Relaxed structures from a DFT study of the gas-phase ligand exchange MoO2Cl2 + SiH(CH3)3 → MoH(O)2Cl + SiCl(CH3)3

They can include metastable forms and fragments. Learned potentials proposed many of the starting structures.

The products' complex (3 C, 2 Cl, 10 H, 1 Mo, 2 O and 1 Si atoms, singlet), relaxed in ωB97X-D3(BJ):
19
pbc="F F F"
Mo -0.958 2.338 1.885
Cl -2.933 1.869 0.857
Cl 0.002 1.606 -0.733
O -1.393 3.193 3.242
O -0.092 1.018 2.418
C 0.521 -0.961 -2.46
H 1.372 -0.429 -2.913
H 0.71 -2.044 -2.545
H -0.384 -0.724 -3.04
Si 0.313 -0.495 -0.674
H 0.171 3.472 1.311
C 1.855 -0.766 0.316
H 2.713 -0.249 -0.14
H 2.084 -1.843 0.359
H 1.726 -0.398 1.344
C -1.195 -1.266 0.078
H -1.308 -0.985 1.134
H -2.106 -0.972 -0.464
H -1.098 -2.363 0.023
